Relaxed surfaces of Sc2WC2 (C2/c)

Miller indices refer to the conventional cell with roughly a = 5.5 Å, b = 9.8 Å, c = 5.5 Å, beta = 107.0°. A slab's termination, or an adsorbate's site, needn't be the most stable one. Unless it was free, the lattice is the bulk crystal's, which may come from another functional.

A (10-1) slab (20 C, 20 Sc and 10 W atoms), relaxed in r2SCAN:
50
Lattice="6.5256 0 0 0 9.7392 0 0 0 23.874" pbc="T T F"
C 0.716 0.73 7.42
C 3.978 4.139 7.42
C 4.169 0.743 7.543
Sc 2.478 2.341 7.519
Sc 5.741 2.529 7.519
C 0.906 4.127 7.543
Sc 5.708 5.686 7.54
Sc 2.445 8.923 7.54
W 2.464 5.335 7.704
W 5.727 9.274 7.704
C 2.394 5.611 9.669
C 5.657 8.998 9.669
W 4.02 0.523 9.758
Sc 0.865 0.855 9.753
Sc 4.127 4.014 9.753
W 0.757 4.346 9.758
C 5.75 5.67 9.789
Sc 4.09 7.201 9.791
Sc 0.827 7.408 9.791
C 2.488 8.938 9.789
C 4.012 0.807 11.856
Sc 5.707 2.332 11.937
Sc 2.444 2.537 11.937
C 0.749 4.062 11.856
W 5.707 5.368 11.937
Sc 2.444 5.641 11.937
Sc 5.707 8.967 11.937
W 2.444 9.241 11.937
C 0.877 0.807 12.018
C 4.14 4.062 12.018
W 0.869 0.523 14.116
Sc 4.024 0.855 14.121
Sc 0.761 4.014 14.121
W 4.131 4.346 14.116
C 5.664 5.67 14.085
Sc 0.799 7.201 14.083
Sc 4.061 7.408 14.083
C 2.401 8.938 14.085
C 2.495 5.611 14.204
C 5.757 8.998 14.204
W 2.425 5.335 16.17
W 5.688 9.274 16.17
C 0.72 0.743 16.331
C 3.983 4.127 16.331
Sc 5.707 5.686 16.334
Sc 2.444 8.923 16.334
Sc 2.411 2.341 16.355
Sc 5.674 2.529 16.355
C 4.173 0.73 16.454
C 0.91 4.139 16.454

A (10-1) slab with Sc4 beyond the crystal's formula (36 C, 40 Sc and 18 W atoms), relaxed in r2SCAN:
94
Lattice="9.7392 0 0 0 13.0511 0 0 0 23.874" pbc="T T F"
C 4.177 2.545 7.446
C 0.739 12.303 7.424
C 0.747 2.348 7.518
Sc 2.408 3.931 7.527
Sc 8.864 3.946 7.515
C 4.102 9.03 7.453
C 4.181 12.146 7.517
Sc 2.555 0.778 7.555
Sc 5.705 0.81 7.553
C 4.101 5.616 7.569
Sc 5.632 7.328 7.564
Sc 2.409 10.682 7.582
Sc 8.862 10.668 7.576
W 9.281 0.78 7.716
Sc 2.583 7.286 7.663
W 5.341 10.527 7.736
W 5.371 4.099 7.758
C 9.025 7.473 9.611
C 9 0.866 9.676
W 0.534 2.508 9.735
C 5.612 4.123 9.715
C 8.972 4.071 9.726
Sc 7.405 5.702 9.74
Sc 0.81 5.758 9.735
C 5.621 10.644 9.69
C 5.677 0.76 9.798
Sc 4.045 2.387 9.78
Sc 7.214 2.442 9.804
W 4.341 5.771 9.788
C 5.689 7.294 9.815
Sc 3.978 8.921 9.783
W 0.497 8.962 9.776
Sc 7.208 8.967 9.773
C 8.946 10.558 9.771
Sc 0.861 12.185 9.755
Sc 7.413 12.219 9.811
W 4.34 12.27 9.755
C 0.813 2.532 11.832
C 0.788 9.038 11.817
Sc 2.328 0.824 11.927
W 5.372 0.81 11.943
Sc 8.969 0.831 11.927
Sc 2.531 4.109 11.915
Sc 5.69 4.114 11.943
W 9.235 4.091 11.906
C 4.068 5.768 11.899
Sc 8.919 7.311 11.931
Sc 2.542 10.601 11.947
Sc 5.64 10.594 11.947
W 9.237 10.615 11.931
C 4.064 12.305 11.856
C 0.802 5.657 11.975
Sc 2.339 7.316 11.959
W 5.374 7.334 11.968
C 4.057 8.893 12.042
C 0.806 12.171 12.018
C 4.081 2.387 12.057
C 5.663 0.868 14.102
Sc 0.892 2.505 14.091
W 4.372 2.463 14.098
Sc 7.401 2.458 14.1
C 8.92 4.131 14.059
W 0.529 5.655 14.086
Sc 4.06 5.667 14.139
Sc 7.204 5.724 14.134
C 5.637 7.354 14.148
W 4.336 8.918 14.139
Sc 0.825 9.039 14.094
Sc 7.395 8.984 14.07
C 8.932 10.666 14.076
W 0.529 12.206 14.119
Sc 4.009 12.291 14.119
Sc 7.196 12.258 14.063
C 8.988 0.781 14.184
C 8.996 7.302 14.159
C 5.609 10.56 14.198
C 5.584 3.952 14.263
W 9.267 0.898 16.138
W 9.238 7.327 16.116
Sc 2.287 4.139 16.211
W 5.328 10.645 16.158
Sc 2.461 0.743 16.292
Sc 5.746 0.757 16.298
Sc 8.977 4.098 16.31
C 0.768 5.809 16.305
Sc 2.461 7.494 16.347
Sc 2.315 10.648 16.319
Sc 8.903 10.615 16.321
C 0.767 2.395 16.421
Sc 5.745 7.479 16.359
C 0.692 8.88 16.428
C 4.123 9.077 16.356
C 0.689 12.331 16.357
C 4.131 12.174 16.45

A (10-1) slab with C2Sc4 beyond the crystal's formula (38 C, 40 Sc and 18 W atoms), relaxed in r2SCAN:
96
Lattice="9.7392 0 0 0 13.0511 0 0 0 23.874" pbc="T T F"
C 4.166 2.572 7.426
C 4.223 9.071 7.413
Sc 2.507 10.73 7.412
C 0.774 12.332 7.412
Sc 5.723 0.854 7.542
C 0.748 2.359 7.512
Sc 8.845 3.941 7.52
Sc 2.39 3.952 7.52
Sc 2.554 7.422 7.504
C 4.263 12.195 7.483
Sc 2.582 0.797 7.559
C 4.079 5.643 7.583
Sc 5.664 7.33 7.572
Sc 9.054 10.535 7.552
W 9.303 0.784 7.7
W 5.354 4.129 7.734
W 5.421 10.568 7.734
C 1.158 9.114 7.888
C 9.01 0.847 9.662
W 0.538 2.501 9.729
C 5.597 4.143 9.689
C 8.97 4.064 9.732
Sc 0.781 5.769 9.734
C 8.925 7.407 9.69
W 0.453 8.881 9.719
C 5.638 10.65 9.698
Sc 0.873 12.169 9.745
W 4.352 12.282 9.749
C 5.689 0.764 9.797
Sc 4.036 2.398 9.753
Sc 7.216 2.442 9.805
Sc 7.392 5.703 9.76
W 4.323 5.792 9.778
C 5.667 7.312 9.812
Sc 4.005 8.952 9.76
Sc 7.202 8.957 9.823
C 8.949 10.509 9.793
Sc 7.421 12.21 9.759
C 0.818 2.52 11.838
Sc 2.329 0.822 11.891
W 5.353 0.836 11.938
Sc 8.98 0.813 11.92
Sc 2.542 4.102 11.917
Sc 5.685 4.123 11.908
W 9.249 4.08 11.904
C 4.061 5.781 11.895
C 0.802 9.038 11.856
W 9.256 10.59 11.936
C 4.061 12.313 11.863
C 4.068 2.388 12.018
C 0.809 5.645 11.979
Sc 2.328 7.324 11.957
W 5.359 7.345 11.97
Sc 8.924 7.302 11.966
C 4.052 8.906 12.036
Sc 2.54 10.603 11.983
Sc 5.629 10.612 11.954
C 0.808 12.164 12.011
C 5.66 0.916 14.081
Sc 0.864 2.474 14.114
Sc 7.406 2.468 14.051
C 8.942 4.114 14.062
W 0.547 5.633 14.096
Sc 4.088 5.656 14.14
Sc 7.217 5.723 14.114
C 5.639 7.362 14.142
W 4.331 8.924 14.145
Sc 0.834 9.027 14.121
Sc 7.393 8.983 14.069
C 8.92 10.661 14.077
W 0.518 12.195 14.125
Sc 3.997 12.307 14.129
Sc 7.188 12.267 14.115
C 8.971 0.776 14.175
W 4.417 2.544 14.155
C 5.683 4.018 14.184
C 9.012 7.283 14.185
C 5.599 10.579 14.212
C 3.712 2.311 15.986
W 9.187 0.858 16.14
W 9.255 7.296 16.14
W 5.306 10.642 16.174
Sc 5.555 0.89 16.322
Sc 8.945 4.096 16.302
C 0.791 5.782 16.291
Sc 2.288 10.628 16.315
Sc 8.886 10.571 16.332
Sc 2.316 4.003 16.37
Sc 2.479 7.473 16.354
Sc 5.764 7.484 16.354
C 0.703 8.853 16.448
C 4.121 9.066 16.362
C 0.607 12.282 16.391
Sc 2.362 0.696 16.462
C 0.647 2.355 16.461
C 4.095 12.145 16.462

A (10-1) slab with Sc4 beyond the crystal's formula (20 C, 24 Sc and 10 W atoms), relaxed in r2SCAN:
54
Lattice="6.5256 0 0 0 9.7392 0 0 0 26.0742" pbc="T T F"
C 0.911 4.177 7.531
C 4.009 4.162 7.464
Sc 2.487 2.517 7.599
Sc 5.762 2.675 7.634
Sc 5.726 5.692 7.572
Sc 2.594 8.717 7.606
W 2.484 5.431 7.78
C 5.574 9.029 9.635
Sc 0.778 0.81 9.747
C 2.411 5.633 9.728
C 2.456 8.969 9.739
W 4.08 0.501 9.783
Sc 4.135 4.006 9.779
W 0.778 4.331 9.755
C 5.775 5.697 9.802
Sc 4.089 7.21 9.831
Sc 0.831 7.402 9.8
C 4.004 0.789 11.826
Sc 2.43 2.539 11.944
C 0.744 4.061 11.851
W 5.705 5.363 11.935
W 2.419 9.233 11.92
C 0.865 0.797 12.006
Sc 5.719 2.337 11.97
C 4.145 4.065 12.041
Sc 2.432 5.669 11.957
Sc 5.729 8.926 11.972
C 5.632 5.674 14.034
Sc 4.049 0.813 14.102
Sc 0.82 4.071 14.117
W 4.072 4.376 14.139
Sc 0.821 7.2 14.131
Sc 4.059 7.402 14.104
C 2.387 8.942 14.069
W 0.832 0.506 14.154
C 2.507 5.678 14.223
C 5.773 8.95 14.248
Sc 5.688 2.529 16.243
C 0.796 0.77 16.335
Sc 2.421 2.337 16.274
C 4.002 4.043 16.272
C 0.84 4.106 16.347
W 2.474 5.408 16.319
Sc 5.642 5.734 16.295
Sc 2.474 8.929 16.327
W 5.697 9.238 16.291
C 4.203 0.71 16.439
W 0.768 4.309 18.295
Sc 4.015 7.064 18.44
Sc 0.657 1.022 18.468
Sc 4.051 4.047 18.502
C 2.341 5.562 18.544
Sc 0.765 7.222 18.475
C 5.769 5.577 18.61

A (10-1) slab with C2Sc8 beyond the crystal's formula (42 C, 48 Sc and 20 W atoms), relaxed in r2SCAN:
110
Lattice="9.7392 0 0 0 13.0511 0 0 0 26.0742" pbc="T T F"
C 3.921 2.573 7.416
Sc 2.083 1.143 7.524
C 4.172 5.653 7.504
C 0.696 5.83 7.457
C 0.839 8.894 7.548
Sc 9.016 10.403 7.538
Sc 5.155 0.77 7.553
Sc 2.345 4.24 7.628
Sc 8.858 4.186 7.574
Sc 5.776 7.228 7.556
Sc 2.476 7.254 7.601
W 5.257 4.007 7.712
Sc 2.41 10.525 7.655
W 9.247 7.386 7.776
C 3.298 12.554 8.118
C 9.026 0.931 9.614
C 5.637 0.727 9.723
Sc 7.169 2.405 9.684
C 5.59 4.106 9.666
W 4.328 5.757 9.743
C 8.999 7.399 9.726
C 8.981 10.61 9.742
C 5.652 10.695 9.661
Sc 0.879 12.289 9.744
W 0.48 2.438 9.787
Sc 3.921 2.404 9.783
C 8.921 4.038 9.765
Sc 0.831 5.679 9.79
Sc 7.399 5.708 9.834
C 5.652 7.327 9.753
W 0.577 9.044 9.766
Sc 4.096 9.009 9.792
Sc 7.247 8.992 9.762
W 4.379 12.158 9.788
Sc 7.407 12.231 9.814
C 0.787 2.516 11.835
W 5.356 0.825 11.921
Sc 8.911 0.801 11.948
Sc 5.652 4.076 11.932
W 9.24 4.086 11.933
C 4.064 5.79 11.852
W 5.369 7.348 11.921
C 0.827 9.06 11.875
W 9.256 10.629 11.913
C 4.055 12.305 11.863
Sc 2.325 0.817 12.027
C 4.052 2.384 12.026
Sc 2.54 4.086 11.985
C 0.799 5.645 12.041
Sc 2.342 7.355 11.965
Sc 8.969 7.372 11.951
C 4.086 8.92 12.033
Sc 2.541 10.604 11.981
Sc 5.713 10.588 11.971
C 0.803 12.19 12.016
C 5.653 0.88 14.041
C 8.94 4.155 14.033
C 5.688 7.416 14.048
Sc 7.414 8.982 14.047
Sc 0.77 2.427 14.123
Sc 7.397 2.444 14.11
W 0.499 5.713 14.141
Sc 4.088 5.724 14.142
Sc 7.199 5.713 14.089
Sc 0.828 8.999 14.127
C 8.936 10.661 14.058
Sc 7.198 12.247 14.093
Sc 4.026 12.262 14.103
C 8.912 0.74 14.2
W 4.37 2.452 14.153
C 5.675 4.009 14.222
C 8.952 7.284 14.24
W 4.383 8.974 14.153
C 5.684 10.546 14.211
W 0.483 12.221 14.161
Sc 2.34 4.092 16.24
Sc 2.492 0.807 16.312
Sc 5.643 0.79 16.282
W 9.162 0.755 16.308
C 0.741 2.4 16.348
C 4.087 2.472 16.321
W 5.411 4.042 16.331
Sc 8.908 4.12 16.284
C 0.818 5.761 16.31
Sc 5.818 7.395 16.291
W 9.259 7.362 16.288
Sc 2.332 10.619 16.26
Sc 8.86 10.561 16.33
W 5.36 10.693 16.287
C 0.758 12.241 16.332
C 4.15 5.693 16.408
Sc 2.57 7.395 16.39
C 4.102 9.072 16.351
C 4.087 12.155 16.414
C 0.713 8.868 16.46
C 6.441 10.297 17.956
W 0.492 2.413 18.298
Sc 7.394 5.559 18.446
W 4.482 5.793 18.362
Sc 7.33 12.325 18.419
C 8.9 0.905 18.526
Sc 7.264 2.546 18.473
Sc 3.964 2.572 18.518
Sc 0.882 5.613 18.5
Sc 7.657 8.657 18.55
Sc 4.585 9.029 18.521
Sc 0.723 12.448 18.536
C 9.043 3.97 18.617
C 5.567 4.146 18.57
C 5.818 7.226 18.658
